Relaxed point defects in Zr10Si3Sb3 (P-62m)

Each is one defect in a periodic cell, named by the atoms that it adds and removes. Nearby atoms may have rearranged, and its site needn't be the most stable one. Unless it was free, the lattice is the bulk crystal's, which may come from another functional.

One interstitial Cl atom (ClSb12Si12Zr40), relaxed in r2SCAN with the lattice free:
65
Lattice="-8.2661 0 5.685 -16.5378 0 -0.008 0 -14.3028 0" pbc="T T T"
Zr -14.451 -14.291 0.002
Si -11.494 -14.291 0.032
Zr -6.096 -14.291 0.045
Si -6.666 -11.505 0.032
Si -10.825 -9.86 -0.004
Zr -5.184 -8.949 0.002
Zr -10.266 -7.139 0.003
Zr -1.997 -7.139 0.01
Zr -5.184 -5.329 0.002
Si -10.825 -4.419 -0.004
Si -6.666 -2.774 0.032
Zr -9.364 -12.401 0.058
Zr -9.364 -1.878 0.059
Zr -12.407 -11.883 1.358
Zr -4.135 -11.914 1.364
Zr -16.524 -9.513 1.358
Zr -8.274 -9.517 1.366
Zr -16.524 -4.765 1.358
Zr -8.274 -4.762 1.366
Zr -12.407 -2.395 1.358
Zr -4.135 -2.364 1.364
Zr -18.65 -14.291 2.714
Zr -15.477 -12.46 2.705
Zr -15.477 -1.818 2.705
Sb -13.239 -14.291 2.807
Zr -10.292 -14.291 2.828
Zr -7.26 -12.509 2.835
Sb -18.179 -11.441 2.81
Sb -5.762 -9.962 2.839
Sb -14.017 -9.93 2.836
Zr -19.655 -8.889 2.826
Zr -11.375 -8.885 2.844
Zr -14.469 -7.139 2.829
Zr -6.182 -7.139 2.828
Zr -19.655 -5.389 2.826
Zr -11.375 -5.393 2.844
Sb -14.017 -4.349 2.836
Sb -5.762 -4.316 2.839
Sb -18.179 -2.838 2.81
Zr -7.26 -1.769 2.835
Sb -5.038 -14.291 2.855
Sb -9.916 -11.454 2.858
Sb -17.406 -7.139 2.85
Sb -9.129 -7.139 2.85
Sb -9.916 -2.825 2.858
Cl -16.538 -14.291 4.258
Zr -20.655 -11.916 4.3
Zr -12.43 -11.908 4.306
Zr -16.528 -9.544 4.306
Zr -8.262 -9.522 4.309
Zr -8.262 -4.756 4.309
Zr -16.528 -4.734 4.306
Zr -20.655 -2.363 4.3
Zr -12.43 -2.371 4.306
Si -11.423 -14.291 5.672
Zr -9.319 -12.455 5.68
Si -23.216 -11.538 5.657
Si -10.814 -9.878 5.679
Zr -21.723 -8.954 5.663
Si -23.833 -7.139 5.664
Si -15.571 -7.139 5.673
Zr -21.723 -5.325 5.663
Si -10.814 -4.401 5.679
Si -23.216 -2.74 5.657
Zr -9.319 -1.823 5.68
